Relaxed structures from a DFT study of Al(CH3)I adsorbed on Mo(111)

They can include metastable forms and reference structures, such as a clean host or a free molecule. Learned potentials proposed many of the starting structures, and made any amorphous part.

A slab (AlCH3IMo84), relaxed in rev-vdW-DF2 with the first 42 atoms held:
90
Lattice="11.7814 0 0 -5.8907 10.203 0 0 0 27.5" pbc="T T F"
Mo 9.257 0.486 6
Mo 1.683 1.943 6
Mo 5.891 3.401 6
Mo -1.683 4.859 6
Mo 2.525 6.316 6
Mo 6.732 7.774 6
Mo -0.841 9.231 6
Mo 6.732 0.972 6.909
Mo -0.841 2.429 6.909
Mo 3.366 3.887 6.909
Mo 7.574 5.344 6.909
Mo 0 6.802 6.909
Mo 4.208 8.26 6.909
Mo -3.366 9.717 6.909
Mo 0 0 7.818
Mo 4.208 1.458 7.818
Mo 8.415 2.915 7.818
Mo 0.842 4.373 7.818
Mo 5.049 5.83 7.818
Mo -2.525 7.288 7.818
Mo 1.683 8.745 7.818
Mo 9.257 0.486 8.727
Mo 1.683 1.943 8.727
Mo 5.891 3.401 8.727
Mo -1.683 4.859 8.727
Mo 2.525 6.316 8.727
Mo 6.732 7.774 8.727
Mo -0.841 9.231 8.727
Mo 6.732 0.972 9.636
Mo -0.841 2.429 9.636
Mo 3.366 3.887 9.636
Mo 7.574 5.344 9.636
Mo 0 6.802 9.636
Mo 4.208 8.26 9.636
Mo -3.366 9.717 9.636
Mo 0 0 10.545
Mo 4.208 1.458 10.545
Mo 8.415 2.915 10.545
Mo 0.842 4.373 10.545
Mo 5.049 5.83 10.545
Mo -2.525 7.288 10.545
Mo 1.683 8.745 10.545
Mo 9.256 0.485 11.468
Mo 1.682 1.942 11.47
Mo 5.889 3.397 11.466
Mo -1.682 4.862 11.47
Mo 2.522 6.316 11.453
Mo 6.736 7.78 11.465
Mo -0.842 9.234 11.473
Mo 6.724 0.968 12.403
Mo -0.837 2.423 12.389
Mo 3.371 3.875 12.386
Mo 7.573 5.347 12.38
Mo -0.003 6.808 12.383
Mo 4.213 8.261 12.383
Mo -3.366 9.71 12.403
Mo 4.184 1.472 13.308
Mo 8.404 2.916 13.289
Mo 0.839 4.373 13.304
Mo 5.064 5.824 13.256
Mo -2.514 7.289 13.3
Mo 1.67 8.742 13.297
Mo 5.879 10.197 13.301
Mo 2.54 6.298 14.12
Mo -1.682 4.861 14.198
Mo 9.237 0.493 14.274
Mo 1.664 1.954 14.282
Mo 5.882 3.425 14.261
Mo 6.726 7.759 14.26
Mo -0.854 9.228 14.289
Mo 6.702 1.009 15.024
Mo -0.87 2.426 15.012
Mo 7.575 5.345 15.012
Mo 4.2 8.232 15.041
Mo -3.388 9.706 15.033
Mo 3.35 3.913 15.069
Mo 0.025 6.813 15.113
Mo 8.405 2.914 15.745
Mo 11.761 0 15.751
Mo 4.177 1.461 15.756
Mo 0.81 4.351 15.815
Mo -2.56 7.264 15.794
Mo 1.709 8.774 15.765
Mo 5.09 5.826 15.869
Al 2.653 6.34 16.731
I -0.978 5.846 17.727
C 4.371 5.93 18.037
H 4.821 4.924 18.179
H 5.096 6.722 18.308
H 3.58 5.982 18.813

A slab (AlCH3IMo84), relaxed in rev-vdW-DF2 with the first 42 atoms held:
90
Lattice="11.7814 0 0 -5.8907 10.203 0 0 0 27.5" pbc="T T F"
Mo 9.257 0.486 6
Mo 1.683 1.943 6
Mo 5.891 3.401 6
Mo -1.683 4.859 6
Mo 2.525 6.316 6
Mo 6.732 7.774 6
Mo -0.841 9.231 6
Mo 6.732 0.972 6.909
Mo -0.841 2.429 6.909
Mo 3.366 3.887 6.909
Mo 7.574 5.344 6.909
Mo 0 6.802 6.909
Mo 4.208 8.26 6.909
Mo -3.366 9.717 6.909
Mo 0 0 7.818
Mo 4.208 1.458 7.818
Mo 8.415 2.915 7.818
Mo 0.842 4.373 7.818
Mo 5.049 5.83 7.818
Mo -2.525 7.288 7.818
Mo 1.683 8.745 7.818
Mo 9.257 0.486 8.727
Mo 1.683 1.943 8.727
Mo 5.891 3.401 8.727
Mo -1.683 4.859 8.727
Mo 2.525 6.316 8.727
Mo 6.732 7.774 8.727
Mo -0.841 9.231 8.727
Mo 6.732 0.972 9.636
Mo -0.841 2.429 9.636
Mo 3.366 3.887 9.636
Mo 7.574 5.344 9.636
Mo 0 6.802 9.636
Mo 4.208 8.26 9.636
Mo -3.366 9.717 9.636
Mo 0 0 10.545
Mo 4.208 1.458 10.545
Mo 8.415 2.915 10.545
Mo 0.842 4.373 10.545
Mo 5.049 5.83 10.545
Mo -2.525 7.288 10.545
Mo 1.683 8.745 10.545
Mo 9.259 0.483 11.468
Mo 1.68 1.945 11.467
Mo 5.892 3.399 11.455
Mo -1.68 4.858 11.469
Mo 2.518 6.321 11.467
Mo 6.739 7.777 11.467
Mo -0.839 9.225 11.47
Mo 6.73 0.96 12.391
Mo -0.841 2.427 12.403
Mo 3.36 3.886 12.392
Mo 7.577 5.345 12.396
Mo -0.006 6.801 12.404
Mo 4.204 8.253 12.392
Mo -3.366 9.71 12.397
Mo 5.037 5.837 13.245
Mo 4.194 1.45 13.252
Mo 8.414 2.912 13.281
Mo 0.854 4.374 13.293
Mo -2.54 7.277 13.301
Mo 1.676 8.759 13.298
Mo 5.891 10.193 13.29
Mo 5.866 3.403 14.162
Mo 9.264 0.491 14.294
Mo 1.699 1.932 14.277
Mo -1.677 4.847 14.296
Mo 2.525 6.33 14.27
Mo 6.709 7.736 14.276
Mo -0.866 9.252 14.286
Mo 6.715 0.99 15.048
Mo -0.802 2.42 15.02
Mo 3.384 3.886 15.041
Mo -0.004 6.81 15.021
Mo 4.205 8.248 15.024
Mo -3.372 9.709 15.024
Mo 7.541 5.315 15.06
Mo 8.418 2.906 15.744
Mo 0.848 4.378 15.741
Mo -2.531 7.274 15.747
Mo 1.677 8.751 15.747
Mo 5.894 10.185 15.737
Mo 4.988 5.88 15.848
Mo 4.163 1.456 15.862
Al 5.877 3.286 16.807
H 4.828 0.752 17.963
C 4.756 1.866 18.035
H 3.764 2.158 18.425
I 5.273 5.421 18.584
H 5.491 2.108 18.822

A slab (AlCH3IMo84), relaxed in rev-vdW-DF2 with the first 42 atoms held:
90
Lattice="11.7814 0 0 -5.8907 10.203 0 0 0 27.5" pbc="T T F"
Mo 9.257 0.486 6
Mo 1.683 1.943 6
Mo 5.891 3.401 6
Mo -1.683 4.859 6
Mo 2.525 6.316 6
Mo 6.732 7.774 6
Mo -0.841 9.231 6
Mo 6.732 0.972 6.909
Mo -0.841 2.429 6.909
Mo 3.366 3.887 6.909
Mo 7.574 5.344 6.909
Mo 0 6.802 6.909
Mo 4.208 8.26 6.909
Mo -3.366 9.717 6.909
Mo 0 0 7.818
Mo 4.208 1.458 7.818
Mo 8.415 2.915 7.818
Mo 0.842 4.373 7.818
Mo 5.049 5.83 7.818
Mo -2.525 7.288 7.818
Mo 1.683 8.745 7.818
Mo 9.257 0.486 8.727
Mo 1.683 1.943 8.727
Mo 5.891 3.401 8.727
Mo -1.683 4.859 8.727
Mo 2.525 6.316 8.727
Mo 6.732 7.774 8.727
Mo -0.841 9.231 8.727
Mo 6.732 0.972 9.636
Mo -0.841 2.429 9.636
Mo 3.366 3.887 9.636
Mo 7.574 5.344 9.636
Mo 0 6.802 9.636
Mo 4.208 8.26 9.636
Mo -3.366 9.717 9.636
Mo 0 0 10.545
Mo 4.208 1.458 10.545
Mo 8.415 2.915 10.545
Mo 0.842 4.373 10.545
Mo 5.049 5.83 10.545
Mo -2.525 7.288 10.545
Mo 1.683 8.745 10.545
Mo 9.256 0.486 11.463
Mo 1.683 1.948 11.467
Mo 5.891 3.397 11.468
Mo -1.688 4.857 11.468
Mo 2.527 6.317 11.462
Mo 6.735 7.775 11.469
Mo -0.842 9.232 11.466
Mo 6.73 0.974 12.395
Mo -0.85 2.425 12.386
Mo 3.367 3.883 12.385
Mo 7.572 5.338 12.393
Mo 0.001 6.791 12.394
Mo 4.215 8.26 12.392
Mo -3.368 9.71 12.382
Mo 0.014 0.002 13.291
Mo 4.196 1.453 13.311
Mo 8.401 2.893 13.298
Mo 0.825 4.391 13.294
Mo 5.042 5.825 13.284
Mo -2.537 7.292 13.305
Mo 1.695 8.746 13.291
Mo 1.667 1.956 14.198
Mo -0.843 9.238 14.203
Mo 9.269 0.477 14.276
Mo 5.888 3.385 14.292
Mo -1.699 4.855 14.286
Mo 2.519 6.303 14.277
Mo 6.722 7.792 14.28
Mo -0.841 2.426 15.009
Mo 3.344 3.889 15.011
Mo 7.549 5.321 15.012
Mo 4.248 8.258 15.019
Mo 6.707 0.945 15.077
Mo -0.007 6.822 15.056
Mo -3.351 9.697 15.106
Mo 5.043 5.816 15.734
Mo 1.779 8.724 15.746
Mo -0.016 0.047 15.795
Mo 4.15 1.538 15.813
Mo 8.406 2.893 15.755
Mo 0.816 4.38 15.752
Mo -2.559 7.191 15.771
Al -0.738 9.177 16.85
I 2.031 0.615 17.733
C -0.808 9.039 18.834
H -1.684 8.467 19.176
H 0.097 8.52 19.187
H -0.839 10.034 19.302

A slab (AlCH3IMo84), relaxed in rev-vdW-DF2 with the first 42 atoms held:
90
Lattice="11.7814 0 0 -5.8907 10.203 0 0 0 27.5" pbc="T T F"
Mo 9.257 0.486 6
Mo 1.683 1.943 6
Mo 5.891 3.401 6
Mo -1.683 4.859 6
Mo 2.525 6.316 6
Mo 6.732 7.774 6
Mo -0.841 9.231 6
Mo 6.732 0.972 6.909
Mo -0.841 2.429 6.909
Mo 3.366 3.887 6.909
Mo 7.574 5.344 6.909
Mo 0 6.802 6.909
Mo 4.208 8.26 6.909
Mo -3.366 9.717 6.909
Mo 0 0 7.818
Mo 4.208 1.458 7.818
Mo 8.415 2.915 7.818
Mo 0.842 4.373 7.818
Mo 5.049 5.83 7.818
Mo -2.525 7.288 7.818
Mo 1.683 8.745 7.818
Mo 9.257 0.486 8.727
Mo 1.683 1.943 8.727
Mo 5.891 3.401 8.727
Mo -1.683 4.859 8.727
Mo 2.525 6.316 8.727
Mo 6.732 7.774 8.727
Mo -0.841 9.231 8.727
Mo 6.732 0.972 9.636
Mo -0.841 2.429 9.636
Mo 3.366 3.887 9.636
Mo 7.574 5.344 9.636
Mo 0 6.802 9.636
Mo 4.208 8.26 9.636
Mo -3.366 9.717 9.636
Mo 0 0 10.545
Mo 4.208 1.458 10.545
Mo 8.415 2.915 10.545
Mo 0.842 4.373 10.545
Mo 5.049 5.83 10.545
Mo -2.525 7.288 10.545
Mo 1.683 8.745 10.545
Mo 9.253 0.487 11.466
Mo 1.685 1.948 11.466
Mo 5.891 3.399 11.468
Mo -1.684 4.855 11.472
Mo 2.525 6.319 11.469
Mo 6.731 7.773 11.453
Mo -0.837 9.226 11.468
Mo 6.735 0.965 12.389
Mo -0.849 2.43 12.393
Mo 3.365 3.884 12.394
Mo 7.578 5.34 12.384
Mo 0.001 6.797 12.403
Mo 4.197 8.258 12.386
Mo -3.362 9.722 12.381
Mo 11.77 0.017 13.259
Mo 4.195 1.436 13.296
Mo 8.408 2.926 13.301
Mo 0.838 4.363 13.295
Mo 5.048 5.829 13.301
Mo -2.532 7.279 13.296
Mo 1.703 8.745 13.304
Mo 6.712 7.788 14.12
Mo 5.881 3.392 14.203
Mo 9.282 0.504 14.264
Mo 1.667 1.928 14.266
Mo -1.702 4.862 14.287
Mo 2.535 6.312 14.28
Mo -0.826 9.21 14.275
Mo 6.736 0.969 15.011
Mo -0.856 2.432 15.035
Mo 3.364 3.854 15.012
Mo 0.027 6.782 15.022
Mo -3.384 9.703 15.046
Mo 7.572 5.371 15.108
Mo 4.23 8.255 15.066
Mo 0.839 4.359 15.742
Mo 4.202 1.43 15.752
Mo 8.376 2.883 15.796
Mo 5.024 5.8 15.81
Mo -2.511 7.331 15.77
Mo 1.69 8.741 15.754
Mo 11.749 0.048 15.863
Al 6.728 7.919 16.73
I 6.751 4.249 17.733
C 6.077 9.559 18.039
H 5.017 9.842 18.206
H 0.858 0.2 18.29
H 6.279 8.791 18.813

A slab (AlCH3IMo84), relaxed in rev-vdW-DF2 with the first 42 atoms held:
90
Lattice="11.7814 0 0 -5.8907 10.203 0 0 0 27.5" pbc="T T F"
Mo 9.257 0.486 6
Mo 1.683 1.943 6
Mo 5.891 3.401 6
Mo -1.683 4.859 6
Mo 2.525 6.316 6
Mo 6.732 7.774 6
Mo -0.841 9.231 6
Mo 6.732 0.972 6.909
Mo -0.841 2.429 6.909
Mo 3.366 3.887 6.909
Mo 7.574 5.344 6.909
Mo 0 6.802 6.909
Mo 4.208 8.26 6.909
Mo -3.366 9.717 6.909
Mo 0 0 7.818
Mo 4.208 1.458 7.818
Mo 8.415 2.915 7.818
Mo 0.842 4.373 7.818
Mo 5.049 5.83 7.818
Mo -2.525 7.288 7.818
Mo 1.683 8.745 7.818
Mo 9.257 0.486 8.727
Mo 1.683 1.943 8.727
Mo 5.891 3.401 8.727
Mo -1.683 4.859 8.727
Mo 2.525 6.316 8.727
Mo 6.732 7.774 8.727
Mo -0.841 9.231 8.727
Mo 6.732 0.972 9.636
Mo -0.841 2.429 9.636
Mo 3.366 3.887 9.636
Mo 7.574 5.344 9.636
Mo 0 6.802 9.636
Mo 4.208 8.26 9.636
Mo -3.366 9.717 9.636
Mo 0 0 10.545
Mo 4.208 1.458 10.545
Mo 8.415 2.915 10.545
Mo 0.842 4.373 10.545
Mo 5.049 5.83 10.545
Mo -2.525 7.288 10.545
Mo 1.683 8.745 10.545
Mo 9.253 0.488 11.467
Mo 1.684 1.942 11.455
Mo 5.894 3.4 11.469
Mo -1.69 4.863 11.467
Mo 2.532 6.32 11.466
Mo 6.734 7.768 11.47
Mo -0.839 9.229 11.468
Mo 6.733 0.97 12.404
Mo -0.848 2.428 12.392
Mo 3.369 3.888 12.396
Mo 7.568 5.344 12.404
Mo -0.003 6.796 12.392
Mo 4.208 8.253 12.397
Mo -3.368 9.706 12.391
Mo 0.829 4.379 13.245
Mo 4.207 1.454 13.281
Mo 8.427 2.917 13.293
Mo 5.034 5.819 13.301
Mo -2.532 7.301 13.298
Mo 1.683 8.736 13.29
Mo 5.877 10.196 13.251
Mo 1.658 1.946 14.16
Mo 9.273 0.474 14.277
Mo 5.896 3.389 14.296
Mo -1.682 4.872 14.27
Mo 2.501 6.279 14.276
Mo 6.707 7.795 14.286
Mo -0.835 9.236 14.294
Mo 6.771 0.962 15.021
Mo -0.824 2.428 15.041
Mo 7.57 5.352 15.021
Mo -0.003 6.79 15.024
Mo 4.201 8.252 15.024
Mo -3.384 9.735 15.048
Mo 3.332 3.857 15.06
Mo 4.209 1.448 15.744
Mo 8.422 2.92 15.741
Mo 5.042 5.816 15.747
Mo -2.531 7.294 15.747
Mo 1.686 8.727 15.737
Mo 0.78 4.423 15.849
Mo 5.846 10.201 15.863
Al 1.669 1.832 16.805
C 0.546 0.415 18.032
H -5.263 9.505 17.966
H 11.33 0.7 18.414
I 1.061 3.967 18.584
H 1.274 0.669 18.822
